Relaxed point defects in CsMg4Ga5Te12 (P1)

Each is one defect in a periodic cell, named by the atoms that it adds and removes. Nearby atoms may have rearranged, and its site needn't be the most stable one. Unless it was free, the lattice is the bulk crystal's, which may come from another functional.

Te in place of one Mg atom (Cs3Ga15Mg11Te37, charge +1, atomic moments summing to 0.6 μB), relaxed in r2SCAN:
66
Lattice="-5.7603 5.3319 8.4003 -6.6988 4.0658 -8.4278 -9.4683 -13.2933 8.4666" pbc="T T T"
Mg -4.791 1.44 -4.269
Ga -8.653 3.416 -3.696
Te -6.896 1.907 -2.473
Te -10.588 3.782 -1.916
Te -11.2 -3.344 -1.214
Te -5.943 -1.735 -0.688
Mg -12.308 -5.755 -0.546
Mg -5.583 3.419 -0.539
Cs -0.037 -0.022 0.008
Cs -9.528 0.055 0.032
Ga -9.546 5.206 0.144
Te -13.179 1.826 0.503
Te -3.6 1.762 0.508
Te -14.38 -5.605 1.328
Te -7.718 3.671 1.278
Mg -14.348 -0.472 1.544
Mg -4.782 -0.54 1.554
Te -11.549 5.499 1.849
Te -8.602 -3.753 1.895
Te -2.688 -2.057 2.608
Te -12.249 -1.976 2.606
Ga -12.474 3.106 2.637
Ga -9.489 -6.132 2.662
Te -6.856 0.072 3.249
Te -16.421 0.102 3.259
Te -13.735 -9.173 3.4
Ga -3.877 -4.31 3.385
Ga -13.425 -4.224 3.372
Ga -6.768 4.925 3.386
Te -17.113 -7.652 3.734
Te -7.599 -7.692 3.671
Te -10.509 1.662 3.666
Mg -17.138 -2.411 4.186
Mg -7.601 -2.432 4.177
Te -11.397 -5.646 4.476
Te -4.703 3.595 4.525
Te -14.304 3.715 4.496
Ga -11.505 -0.552 4.729
Te -5.506 -3.814 5.348
Ga -5.766 1.242 5.282
Ga -15.33 1.361 5.25
Te -8.398 5.503 5.316
Ga -12.432 -7.953 5.352
Te -15.037 -3.783 5.366
Mg -6.686 -6.266 5.941
Te -9.773 -2.095 5.935
Mg -9.588 3.034 5.939
Mg -16.218 -6.231 5.989
Te -19.291 -2.055 5.991
Te -10.553 -9.524 6.51
Te -13.453 -0.149 6.503
Te -7.409 1.865 7.198
Te -14.048 -7.375 7.3
Te -8.807 -5.767 7.737
Te -18.431 -5.722 7.687
Mg -8.472 -0.59 7.882
Cs -12.289 -3.948 8.425
Ga -9.482 -8.114 8.598
Ga -12.37 1.247 8.575
Te -15.88 -1.962 8.785
Te -10.588 -0.328 9.72
Te -11.452 -7.861 10.359
Te -16.978 -4.18 10.388
Ga -12.356 -10.258 11.105
Te -14.89 -6.163 11.12
Ga -14.309 -4.567 13.207

Te in place of one Ga atom (Cs3Ga14Mg12Te37, charge +3), loosely relaxed in r2SCAN:
66
Lattice="-5.7603 5.3319 8.4003 -6.6988 4.0658 -8.4278 -9.4683 -13.2933 8.4666" pbc="T T T"
Mg -5.018 1.859 -4.515
Ga -8.75 3.456 -3.69
Te -6.94 1.954 -2.53
Te -10.69 3.86 -1.937
Te -11.217 -3.419 -1.096
Te -6.055 -1.698 -0.611
Mg -12.219 -5.905 -0.492
Mg -5.649 3.395 -0.55
Cs -9.576 0.056 0.035
Ga -9.59 5.243 0.117
Te -3.623 1.786 0.503
Te -13.161 1.861 0.571
Te -7.781 3.692 1.296
Mg -4.805 -0.514 1.59
Te -14.207 -5.854 1.661
Mg -14.236 -0.391 1.789
Te -11.587 5.507 1.841
Te -8.621 -3.814 1.961
Te -2.737 -2.052 2.633
Ga -9.508 -6.201 2.673
Te -12.183 -2.041 2.713
Ga -12.516 3.144 2.728
Te -13.502 -9.005 2.907
Ga -6.584 5.151 3.099
Te -6.919 0.087 3.236
Te -16.416 0.119 3.348
Ga -3.907 -4.296 3.449
Te -17.157 -7.642 3.725
Ga -13.249 -4.269 3.661
Te -10.518 1.685 3.687
Te -7.616 -7.697 3.774
Mg -7.596 -2.434 4.205
Mg -17.064 -2.364 4.35
Te -4.78 3.718 4.476
Te -14.336 3.744 4.585
Te -11.24 -5.75 4.676
Ga -11.478 -0.55 4.816
Te -8.294 6.134 4.956
Ga -12.487 -8.085 5.092
Ga -5.836 1.326 5.216
Te -5.526 -3.811 5.426
Ga -15.324 1.368 5.35
Te -15.015 -3.826 5.489
Te -10.826 -10.16 5.975
Mg -16.181 -6.311 6.005
Mg -6.602 -6.3 5.985
Te -19.36 -2.066 5.985
Te -9.701 -2.046 6.029
Mg -9.838 2.735 6.142
Te -13.437 -0.161 6.555
Te -13.93 -7.516 7.156
Te -7.428 2.013 7.179
Te -18.344 -5.723 7.697
Te -8.685 -5.662 7.908
Mg -8.423 -0.498 7.967
Cs -5.82 5.281 8.402
Cs -12.276 -3.803 8.459
Ga -12.398 1.231 8.645
Te -9.321 -8.248 8.689
Te -15.915 -2.137 8.911
Mg -17.042 -4.497 9.808
Te -10.575 -0.308 9.769
Te -11.463 -7.77 10.448
Te -14.8 -6.011 10.702
Ga -12.412 -10.283 11.133
Ga -14.276 -4.711 12.937

Te in place of one Ga atom (Cs3Ga14Mg12Te37, charge +1), relaxed in r2SCAN:
66
Lattice="-5.7603 5.3319 8.4003 -6.6988 4.0658 -8.4278 -9.4683 -13.2933 8.4666" pbc="T T T"
Mg -4.779 1.566 -4.311
Ga -8.669 3.464 -3.701
Te -6.901 1.944 -2.514
Te -10.605 3.819 -1.922
Te -11.197 -3.39 -1.17
Te -5.95 -1.727 -0.677
Mg -5.607 3.439 -0.564
Mg -12.206 -5.86 -0.476
Cs -9.502 0.064 0.015
Cs -12.477 9.308 0.001
Ga -9.545 5.224 0.145
Te -13.142 1.845 0.527
Te -3.601 1.814 0.518
Te -7.731 3.662 1.268
Mg -4.779 -0.512 1.546
Te -14.148 -5.78 1.601
Mg -14.281 -0.407 1.66
Te -8.613 -3.804 1.9
Te -11.548 5.522 1.853
Te -12.211 -1.987 2.638
Te -2.692 -2.032 2.607
Ga -9.514 -6.187 2.668
Ga -12.448 3.141 2.662
Te -13.487 -9.222 3.152
Te -6.864 0.055 3.246
Te -16.417 0.118 3.286
Ga -6.799 4.997 3.34
Ga -3.862 -4.293 3.387
Ga -13.304 -4.211 3.547
Te -7.587 -7.678 3.705
Te -17.137 -7.602 3.706
Te -10.483 1.671 3.659
Mg -7.598 -2.458 4.161
Mg -17.165 -2.35 4.293
Te -4.802 3.641 4.548
Te -14.301 3.723 4.513
Te -11.292 -5.639 4.609
Ga -11.487 -0.525 4.744
Ga -12.456 -7.973 5.173
Ga -5.802 1.253 5.281
Ga -15.31 1.36 5.285
Te -8.44 5.512 5.286
Te -15.058 -3.759 5.402
Te -5.489 -3.805 5.362
Mg -6.613 -6.273 5.929
Te -9.749 -2.081 5.948
Mg -9.603 3.048 5.942
Mg -16.219 -6.236 5.984
Te -19.367 -1.997 6.018
Te -10.718 -9.713 6.212
Te -13.432 -0.163 6.514
Te -14.008 -7.408 7.182
Te -7.435 1.869 7.208
Te -18.343 -5.714 7.742
Te -8.732 -5.576 7.752
Mg -8.458 -0.59 7.911
Cs -12.38 -3.862 8.434
Te -9.423 -8.191 8.637
Ga -12.369 1.246 8.584
Te -15.961 -2.172 8.947
Te -10.581 -0.322 9.735
Mg -17.11 -4.51 9.926
Te -11.654 -7.733 10.482
Te -15.023 -6.079 10.979
Ga -12.449 -10.254 11.172
Ga -14.349 -4.588 13.077

Te in place of one Ga atom (Cs3Ga14Mg12Te37, charge +2, atomic moments summing to 0.6 μB), relaxed in r2SCAN:
66
Lattice="-5.7603 5.3319 8.4003 -6.6988 4.0658 -8.4278 -9.4683 -13.2933 8.4666" pbc="T T T"
Mg -4.869 1.659 -4.408
Ga -8.702 3.464 -3.714
Te -6.914 1.957 -2.536
Te -10.626 3.834 -1.929
Te -11.201 -3.395 -1.136
Te -5.977 -1.699 -0.664
Mg -5.634 3.428 -0.565
Mg -12.2 -5.876 -0.504
Cs -9.526 0.07 0.026
Cs -12.477 9.294 0.02
Ga -9.556 5.222 0.14
Te -3.628 1.799 0.51
Te -13.156 1.855 0.533
Te -7.753 3.649 1.276
Te -14.172 -5.758 1.614
Mg -4.805 -0.517 1.57
Mg -14.257 -0.388 1.729
Te -11.578 5.508 1.827
Te -8.604 -3.81 1.92
Te -2.72 -2.045 2.611
Ga -9.503 -6.194 2.666
Te -12.179 -1.979 2.679
Ga -12.477 3.134 2.686
Te -13.489 -9.15 3.053
Te -16.423 0.142 3.306
Te -6.891 0.071 3.254
Ga -6.731 5.024 3.26
Ga -3.887 -4.302 3.409
Ga -13.269 -4.201 3.601
Te -17.144 -7.608 3.696
Te -10.487 1.713 3.696
Te -7.618 -7.713 3.75
Mg -7.598 -2.45 4.179
Mg -17.135 -2.332 4.3
Te -14.315 3.734 4.537
Te -4.786 3.663 4.523
Te -11.279 -5.705 4.621
Ga -11.458 -0.506 4.796
Ga -12.454 -8.059 5.158
Te -8.415 5.694 5.17
Ga -5.808 1.274 5.267
Ga -15.311 1.37 5.315
Te -15.057 -3.776 5.418
Te -5.511 -3.815 5.389
Mg -6.607 -6.296 5.946
Mg -16.205 -6.264 5.978
Te -9.722 -2.073 5.989
Te -19.362 -2.044 6.011
Mg -9.628 3.119 5.979
Te -10.778 -9.956 6.165
Te -13.429 -0.155 6.531
Te -13.982 -7.447 7.165
Te -7.435 1.948 7.185
Te -18.333 -5.729 7.725
Te -8.716 -5.645 7.845
Mg -8.45 -0.532 7.927
Cs -12.354 -3.833 8.434
Ga -12.365 1.255 8.592
Te -9.393 -8.23 8.657
Te -15.955 -2.162 8.937
Te -10.586 -0.317 9.743
Mg -17.073 -4.524 9.883
Te -11.584 -7.731 10.434
Te -14.928 -6.093 10.895
Ga -12.445 -10.269 11.148
Ga -14.349 -4.663 13.057

Cs in place of one Te atom (Cs4Ga15Mg12Te35, charge +1), loosely relaxed in r2SCAN:
66
Lattice="-5.7603 5.3319 8.4003 -6.6988 4.0658 -8.4278 -9.4683 -13.2933 8.4666" pbc="T T T"
Mg -4.959 1.527 -4.049
Ga -8.832 3.463 -3.598
Te -7.078 1.989 -2.341
Te -10.478 4.256 -1.73
Te -11.21 -3.459 -1.161
Te -6.053 -1.779 -0.621
Mg -12.152 -5.956 -0.519
Mg -5.777 3.597 -0.501
Cs -0.226 -0.1 0.001
Cs -9.558 0.169 0.037
Te -3.841 1.827 0.445
Te -13.12 1.909 0.542
Ga -9.265 6.055 0.963
Te -14.23 -5.607 1.404
Te -7.845 3.806 1.388
Mg -14.253 -0.414 1.549
Mg -4.908 -0.521 1.59
Te -8.662 -3.999 1.909
Te -11.658 5.617 2.051
Te -12.051 -1.838 2.558
Ga -9.505 -6.405 2.652
Te -2.83 -2.03 2.698
Ga -12.497 3.174 2.722
Te -16.346 0.134 3.238
Ga -13.118 -4.093 3.288
Te -6.952 -0.008 3.335
Te -17.286 -7.761 3.444
Ga -3.952 -4.32 3.438
Ga -6.847 4.999 3.468
Te -13.537 -9.196 3.553
Te -10.512 1.741 3.734
Mg -17.054 -2.385 4.066
Mg -7.683 -2.556 4.184
Mg -14.9 -6.643 4.356
Te -11.25 -5.673 4.54
Te -4.837 3.583 4.506
Te -14.364 3.735 4.564
Ga -11.458 -0.49 4.789
Te -14.905 -3.86 5.136
Ga -5.82 1.19 5.344
Ga -15.313 1.35 5.295
Te -5.564 -3.844 5.422
Te -8.49 5.552 5.409
Ga -12.226 -8.015 5.513
Te -19.212 -2.1 5.931
Mg -6.672 -6.325 6.005
Te -9.8 -2.108 5.997
Mg -9.653 3.079 6.037
Cs -17.894 -5.595 6.474
Te -13.47 -0.224 6.504
Te -10.421 -9.605 6.661
Te -14.157 -7.276 7.092
Te -7.482 1.864 7.247
Te -8.768 -5.809 7.825
Mg -8.483 -0.601 7.938
Cs -12.371 -3.961 8.452
Ga -12.411 1.162 8.591
Ga -9.418 -8.144 8.718
Te -16.126 -2.467 8.985
Te -10.611 -0.364 9.764
Mg -17.355 -4.699 10.215
Te -11.509 -7.843 10.306
Ga -12.525 -10.221 11.019
Te -15.121 -6.06 11.12
Te -13.29 -2.445 12.126
Ga -14.301 -4.625 13.191

Cs in place of one Te atom (Cs4Ga15Mg12Te35, charge +3), relaxed in r2SCAN:
66
Lattice="-5.7603 5.3319 8.4003 -6.6988 4.0658 -8.4278 -9.4683 -13.2933 8.4666" pbc="T T T"
Mg -4.753 1.519 -4.256
Ga -8.659 3.249 -3.592
Te -6.853 1.811 -2.396
Te -10.592 3.74 -1.845
Te -11.316 -3.454 -1.278
Te -5.96 -1.763 -0.71
Mg -5.597 3.406 -0.498
Mg -12.514 -5.808 -0.354
Cs -9.565 0 -0.002
Cs -12.394 9.31 0.037
Ga -9.528 5.182 0.196
Te -3.507 1.786 0.535
Te -13.19 1.851 0.508
Te -7.715 3.627 1.324
Te -14.683 -5.474 1.374
Mg -4.762 -0.616 1.516
Mg -14.334 -0.421 1.558
Te -8.662 -3.78 1.812
Te -11.525 5.518 1.881
Ga -9.555 -6.157 2.549
Te -12.241 -1.952 2.548
Te -2.651 -2.075 2.608
Ga -12.453 3.136 2.63
Ga -3.292 2.273 2.995
Te -6.8 0.087 3.243
Te -13.504 -9.23 3.267
Ga -3.898 -4.295 3.327
Te -16.406 0.033 3.323
Ga -13.398 -4.143 3.367
Ga -6.806 5.016 3.352
Te -10.486 1.682 3.635
Te -17.142 -7.786 3.823
Mg -7.624 -2.436 4.093
Te -11.399 -5.608 4.414
Te -14.304 3.806 4.477
Te -4.786 3.623 4.598
Ga -11.5 -0.515 4.674
Ga -12.378 -7.963 5.216
Te -15.168 -3.959 5.242
Ga -15.328 1.508 5.183
Te -5.503 -3.77 5.298
Ga -5.806 1.166 5.381
Te -8.375 5.536 5.35
Mg -16.355 -1.511 5.656
Mg -6.644 -6.221 5.75
Te -9.773 -2.057 5.875
Te -19.22 -2.012 5.94
Mg -9.571 3.051 5.924
Mg -16.177 -6.406 6.131
Te -10.434 -9.522 6.372
Te -13.492 -0.085 6.411
Te -13.856 -7.462 7.317
Te -7.435 1.869 7.255
Te -8.816 -5.565 7.605
Te -18.336 -5.767 7.754
Ga -8.957 -8.038 7.928
Mg -8.492 -0.594 7.869
Cs -12.523 -3.674 8.174
Ga -12.38 1.229 8.582
Te -16.19 -2.137 8.84
Te -10.608 -0.362 9.701
Mg -17.195 -4.527 9.952
Cs -11.387 -7.515 10.91
Te -15.036 -6.052 10.958
Te -13.35 -2.328 11.916
Ga -14.207 -4.585 13.005

Cs in place of one Te atom (Cs4Ga15Mg12Te35, charge -1), relaxed in r2SCAN:
66
Lattice="-5.7603 5.3319 8.4003 -6.6988 4.0658 -8.4278 -9.4683 -13.2933 8.4666" pbc="T T T"
Mg -5.063 1.619 -4.408
Ga -8.89 3.477 -3.631
Te -7.076 1.994 -2.465
Te -10.914 3.811 -1.984
Te -11.229 -3.49 -1.073
Te -6.078 -1.712 -0.676
Mg -5.702 3.523 -0.572
Mg -12.095 -6.026 -0.422
Ga -10.121 5.886 -0.115
Cs -9.585 0.319 0.014
Te -13.288 1.835 0.541
Te -3.754 1.821 0.566
Te -7.884 4.178 1.046
Te -14.082 -5.511 1.526
Mg -14.355 -0.472 1.588
Mg -4.951 -0.495 1.569
Te -8.588 -3.842 1.943
Te -11.894 5.445 1.942
Te -12.049 -1.71 2.53
Te -13.982 -9.385 2.618
Te -2.871 -1.999 2.641
Ga -12.654 3.117 2.708
Ga -9.371 -6.201 2.826
Te -7.103 0.065 3.156
Te -16.413 0.008 3.323
Ga -6.989 5.101 3.292
Ga -3.991 -4.295 3.432
Ga -12.95 -4.004 3.367
Te -10.588 1.806 3.696
Te -7.511 -7.818 3.883
Mg -14.638 -6.982 4.125
Te -17.472 -7.401 4.187
Mg -16.937 -2.572 4.183
Mg -7.669 -2.435 4.209
Te -11.229 -5.601 4.546
Te -4.986 3.675 4.461
Te -14.474 3.68 4.58
Ga -11.458 -0.429 4.77
Ga -11.765 -8.51 5.243
Te -14.799 -4.011 5.171
Ga -5.961 1.26 5.154
Te -8.631 5.702 5.239
Ga -15.404 1.305 5.337
Te -5.618 -3.873 5.419
Mg -9.724 3.235 5.922
Te -9.818 -2.056 5.994
Mg -6.682 -6.351 6.092
Te -19.01 -2.305 6.057
Te -13.464 -0.187 6.511
Te -13.766 -7.653 6.764
Te -10.138 -9.952 7.015
Te -7.594 1.906 7.094
Cs -16.849 -5.597 7.634
Te -8.805 -5.883 7.872
Mg -8.523 -0.543 7.922
Cs -6.089 5.126 8.305
Cs -12.346 -4.117 8.452
Ga -12.409 1.236 8.576
Ga -9.362 -8.23 8.825
Te -15.889 -2.27 9.155
Te -10.639 -0.332 9.748
Te -11.475 -7.831 10.367
Ga -12.52 -10.161 11.146
Mg -17.044 -3.856 11.151
Te -15.115 -5.922 11.264
Ga -14.13 -4.757 13.455

Cs in place of one Te atom (Cs4Ga15Mg12Te35, charge -3), relaxed in r2SCAN:
66
Lattice="-5.7603 5.3319 8.4003 -6.6988 4.0658 -8.4278 -9.4683 -13.2933 8.4666" pbc="T T T"
Mg -5.132 1.701 -4.394
Ga -8.875 3.677 -3.774
Te -7.196 2.074 -2.565
Te -10.627 4.144 -1.854
Te -11.105 -3.428 -1.074
Te -6.2 -1.797 -0.572
Mg -5.711 3.413 -0.636
Mg -12.04 -5.947 -0.403
Cs -0.524 -0.096 -0.083
Cs -9.522 0.411 0.098
Te -3.95 1.46 0.067
Ga -9.435 5.791 0.534
Te -13.187 1.899 0.559
Te -7.679 3.725 1.331
Te -14.074 -5.441 1.469
Mg -5.015 -0.49 1.595
Mg -14.261 -0.424 1.555
Te -11.77 5.451 1.927
Te -8.593 -3.898 2.032
Te -14.081 -9.351 2.526
Te -2.888 -1.979 2.597
Te -12.026 -1.729 2.603
Ga -12.545 3.152 2.746
Ga -9.409 -6.268 2.828
Te -16.279 0.158 3.313
Te -17.583 -7.482 3.372
Ga -3.906 -4.253 3.421
Ga -12.961 -4.048 3.396
Te -7.005 0.072 3.395
Ga -6.94 5.005 3.484
Te -7.508 -7.815 3.844
Te -10.535 1.823 3.829
Mg -14.893 -7.027 4.07
Mg -16.843 -2.411 4.093
Mg -7.617 -2.464 4.285
Te -11.233 -5.652 4.579
Te -14.361 3.772 4.598
Ga -11.415 -0.441 4.84
Te -5.074 3.775 4.901
Ga -11.921 -8.504 5.128
Te -14.827 -3.998 5.179
Te -8.715 5.751 5.228
Ga -15.254 1.385 5.349
Te -5.484 -3.812 5.441
Ga -5.941 1.368 5.432
Mg -6.514 -6.324 5.994
Te -18.952 -2.08 5.968
Te -9.81 -2.123 6.04
Mg -9.774 3.327 6.089
Cs -17.816 -5.525 6.547
Te -13.458 -0.26 6.537
Te -13.964 -7.666 6.688
Te -10.156 -9.776 7.001
Te -7.744 1.858 7.279
Te -8.586 -5.723 7.722
Mg -8.581 -0.616 8.017
Cs -12.398 -4.278 8.394
Ga -12.446 1.146 8.636
Ga -9.256 -8.009 8.75
Te -15.935 -2.341 9.147
Te -10.679 -0.401 9.856
Te -11.27 -7.509 10.247
Ga -13.087 -9.874 10.685
Mg -17.146 -4.054 11.028
Te -15.139 -5.995 11.237
Ga -14.224 -4.71 13.401

Cs in place of one Te atom (Cs4Ga15Mg12Te35, charge +2, atomic moments summing to 0.5 μB), relaxed in r2SCAN:
66
Lattice="-5.7603 5.3319 8.4003 -6.6988 4.0658 -8.4278 -9.4683 -13.2933 8.4666" pbc="T T T"
Mg -4.731 1.536 -4.27
Ga -8.664 3.256 -3.606
Te -6.853 1.814 -2.419
Te -10.598 3.742 -1.854
Te -11.31 -3.464 -1.263
Te -5.955 -1.767 -0.705
Mg -5.606 3.417 -0.521
Mg -12.628 -5.804 -0.358
Cs -9.592 -0.029 0.007
Ga -9.524 5.184 0.186
Te -13.192 1.85 0.527
Te -3.523 1.784 0.523
Te -7.719 3.614 1.312
Te -14.691 -5.494 1.46
Mg -4.77 -0.61 1.519
Mg -14.353 -0.446 1.543
Te -8.665 -3.78 1.832
Te -11.52 5.526 1.875
Ga -9.564 -6.167 2.581
Te -2.661 -2.075 2.599
Te -12.263 -1.972 2.569
Ga -12.449 3.146 2.632
Ga -3.283 2.296 2.973
Te -13.489 -9.231 3.251
Ga -3.907 -4.297 3.344
Te -16.393 0.055 3.344
Te -6.811 0.069 3.25
Ga -6.797 5.018 3.331
Ga -13.413 -4.195 3.38
Te -10.492 1.678 3.639
Te -17.143 -7.784 3.807
Mg -7.627 -2.458 4.12
Te -11.394 -5.614 4.456
Te -14.3 3.815 4.482
Te -4.779 3.625 4.587
Ga -11.515 -0.525 4.671
Ga -12.349 -7.997 5.226
Ga -15.329 1.517 5.205
Te -15.156 -3.91 5.291
Te -5.518 -3.813 5.314
Te -8.371 5.519 5.334
Ga -5.808 1.177 5.37
Mg -16.413 -1.481 5.687
Mg -6.751 -6.233 5.88
Te -9.788 -2.056 5.885
Te -19.25 -2.032 5.895
Mg -9.571 3.046 5.918
Mg -16.18 -6.361 6.102
Te -10.448 -9.497 6.407
Te -13.489 -0.083 6.427
Te -13.889 -7.459 7.286
Te -7.435 1.865 7.254
Ga -8.469 -8.101 7.642
Te -18.342 -5.765 7.747
Te -8.908 -5.543 7.689
Mg -8.493 -0.604 7.876
Cs -12.537 -3.679 8.212
Cs -21.839 -3.915 8.482
Ga -12.391 1.224 8.591
Te -16.23 -2.098 8.855
Te -10.609 -0.361 9.711
Mg -17.172 -4.525 9.941
Cs -11.234 -7.472 10.735
Te -15.021 -6.07 10.935
Te -13.366 -2.326 11.964
Ga -14.291 -4.589 13.028

Cs in place of one Te atom (Cs4Ga15Mg12Te35, charge -2, atomic moments summing to 0.6 μB), loosely relaxed in r2SCAN:
66
Lattice="-5.7603 5.3319 8.4003 -6.6988 4.0658 -8.4278 -9.4683 -13.2933 8.4666" pbc="T T T"
Mg -5.092 1.666 -4.329
Ga -8.827 3.507 -3.674
Te -7.113 1.953 -2.434
Te -10.616 4.16 -1.867
Te -11.175 -3.438 -1.089
Te -6.124 -1.722 -0.616
Mg -5.786 3.539 -0.593
Mg -12.087 -5.957 -0.425
Cs -0.421 -0.149 -0.069
Cs -9.56 0.332 0.074
Te -3.885 1.79 0.394
Te -13.214 1.902 0.524
Ga -9.579 5.944 0.557
Te -7.82 3.858 1.313
Te -14.115 -5.441 1.468
Mg -14.318 -0.403 1.542
Mg -4.962 -0.451 1.582
Te -8.604 -3.872 1.979
Te -11.84 5.477 1.992
Te -14.037 -9.35 2.642
Te -2.894 -1.993 2.626
Te -12.052 -1.68 2.555
Ga -12.596 3.136 2.729
Ga -9.442 -6.242 2.777
Ga -12.985 -3.974 3.338
Te -7.019 0.047 3.314
Te -16.359 0.116 3.284
Ga -3.95 -4.275 3.416
Ga -6.952 5.072 3.441
Te -17.336 -7.687 3.486
Te -10.554 1.819 3.767
Te -7.558 -7.79 3.857
Mg -14.663 -6.874 4.129
Mg -16.918 -2.437 4.098
Mg -7.645 -2.477 4.251
Te -11.317 -5.648 4.496
Te -14.417 3.741 4.578
Te -4.961 3.69 4.576
Ga -11.444 -0.429 4.811
Ga -11.915 -8.518 5.149
Te -14.828 -3.947 5.153
Ga -5.896 1.306 5.307
Ga -15.325 1.355 5.329
Te -8.671 5.727 5.308
Te -5.531 -3.82 5.436
Mg -6.612 -6.313 6.037
Te -19.006 -2.134 5.982
Te -9.822 -2.1 6.009
Mg -9.745 3.262 6.012
Te -13.456 -0.217 6.533
Cs -17.736 -5.578 6.551
Te -13.911 -7.616 6.752
Te -10.18 -9.868 7.006
Te -7.639 1.893 7.184
Te -8.724 -5.781 7.78
Mg -8.554 -0.567 7.953
Cs -12.414 -4.223 8.4
Ga -12.417 1.209 8.607
Ga -9.358 -8.101 8.759
Te -15.94 -2.322 9.09
Te -10.66 -0.369 9.793
Te -11.426 -7.657 10.291
Ga -12.584 -10.11 10.989
Mg -17.113 -3.991 11.001
Te -15.147 -5.956 11.227
Ga -14.231 -4.702 13.41

Mg in place of one Te atom (Cs3Ga15Mg13Te35, charge +2), relaxed in r2SCAN:
66
Lattice="-5.7603 5.3319 8.4003 -6.6988 4.0658 -8.4278 -9.4683 -13.2933 8.4666" pbc="T T T"
Mg -4.915 1.253 -4.248
Ga -8.663 3.447 -3.75
Te -6.937 1.917 -2.488
Te -10.578 3.815 -1.966
Te -11.176 -3.343 -1.158
Te -5.945 -1.712 -0.719
Mg -5.63 3.445 -0.596
Mg -12.267 -5.774 -0.478
Cs -9.538 0.046 0.01
Ga -9.491 5.187 0.108
Cs -12.306 9.189 0.072
Te -3.404 1.938 0.29
Te -13.157 1.81 0.487
Te -7.702 3.621 1.263
Mg -4.644 -0.477 1.402
Te -14.249 -5.598 1.567
Mg -14.404 -0.384 1.612
Te -11.538 5.475 1.78
Te -8.607 -3.799 1.905
Te -2.648 -2.046 2.56
Te -12.266 -1.878 2.62
Ga -12.474 3.099 2.623
Ga -9.476 -6.188 2.707
Te -6.734 0.081 3.119
Ga -6.647 5.031 3.21
Te -16.485 0.148 3.315
Ga -3.872 -4.299 3.363
Te -13.163 -9.52 3.544
Ga -13.405 -4.036 3.558
Te -10.465 1.702 3.637
Te -17.042 -7.647 3.683
Te -7.794 -7.803 3.899
Mg -7.544 -2.403 4.103
Mg -17.303 -2.274 4.404
Te -4.678 3.615 4.415
Te -14.296 3.728 4.475
Te -11.346 -5.467 4.598
Ga -11.478 -0.483 4.736
Ga -12.822 -7.514 5.048
Ga -9.061 -9.906 5.128
Ga -5.733 1.264 5.184
Te -8.36 5.393 5.217
Te -5.504 -3.824 5.327
Ga -15.329 1.382 5.285
Te -15.115 -3.686 5.473
Mg -11.549 -10.523 5.918
Te -9.722 -2.059 5.878
Mg -6.644 -6.305 5.957
Mg -16.245 -6.177 5.966
Mg -9.608 2.928 5.994
Te -19.475 -1.949 6.129
Te -13.429 -0.132 6.498
Te -7.357 1.843 7.139
Te -13.99 -7.343 7.281
Te -8.817 -5.819 7.798
Te -18.307 -5.719 7.786
Mg -8.439 -0.598 7.865
Cs -12.359 -3.772 8.552
Ga -12.377 1.256 8.573
Te -16.052 -2.097 8.995
Ga -9.177 -7.835 9.272
Te -10.567 -0.303 9.69
Mg -16.968 -4.529 9.916
Te -11.453 -7.735 10.451
Ga -12.252 -10.203 11.069
Te -14.958 -5.999 11.109

Mg in place of one Te atom (Cs3Ga15Mg13Te35, charge +4), relaxed in r2SCAN:
66
Lattice="-5.7603 5.3319 8.4003 -6.6988 4.0658 -8.4278 -9.4683 -13.2933 8.4666" pbc="T T T"
Ga -8.616 3.496 -3.711
Te -6.745 2.034 -2.419
Te -10.544 3.797 -1.932
Te -11.12 -3.338 -1.158
Te -5.929 -1.7 -0.685
Mg -12.213 -5.738 -0.5
Mg -5.833 3.446 -0.176
Cs -9.508 0.054 0.008
Ga -9.578 5.243 0.122
Cs -12.391 9.205 0.076
Te -13.169 1.779 0.426
Te -3.577 1.931 0.532
Te -14.196 -5.636 1.543
Mg -4.696 -0.56 1.522
Te -7.904 3.718 1.514
Mg -14.397 -0.409 1.559
Te -11.701 5.457 1.68
Te -8.574 -3.763 1.872
Ga -9.501 -6.122 2.571
Te -2.6 -2.031 2.632
Te -12.24 -1.867 2.576
Ga -12.51 3.03 2.581
Te -6.784 0.095 3.176
Te -16.424 0.107 3.338
Te -13.282 -9.553 3.393
Ga -3.84 -4.294 3.386
Ga -6.681 5.077 3.423
Ga -13.296 -4.046 3.504
Te -10.483 1.699 3.634
Te -17.028 -7.603 3.696
Te -7.544 -7.542 3.702
Mg -10.769 6.345 4.031
Mg -7.547 -2.412 4.128
Mg -17.026 -2.373 4.391
Te -14.257 3.729 4.469
Te -11.263 -5.502 4.552
Te -4.708 3.657 4.562
Ga -11.472 -0.499 4.725
Ga -12.867 -7.49 4.778
Ga -5.748 1.244 5.232
Te -5.463 -3.776 5.342
Ga -15.264 1.386 5.29
Te -8.424 5.588 5.37
Te -14.935 -3.814 5.507
Te -9.739 -2.098 5.867
Mg -16.146 -6.273 6.013
Mg -6.565 -6.23 6.032
Te -19.347 -2.023 6.039
Mg -9.627 2.997 5.965
Mg -13.218 -10.405 6.199
Te -13.403 -0.147 6.497
Te -7.41 1.862 7.126
Te -13.783 -7.598 7.178
Te -8.822 -5.883 7.758
Te -18.255 -5.726 7.751
Mg -8.451 -0.605 7.84
Cs -12.221 -3.764 8.462
Ga -12.333 1.25 8.558
Te -16.004 -2.12 8.907
Ga -9.126 -7.867 9.281
Te -10.528 -0.287 9.705
Mg -17.024 -4.462 9.885
Te -11.389 -7.728 10.488
Te -14.968 -6.063 10.874
Ga -12.271 -10.128 11.212
Ga -13.784 -4.656 12.705
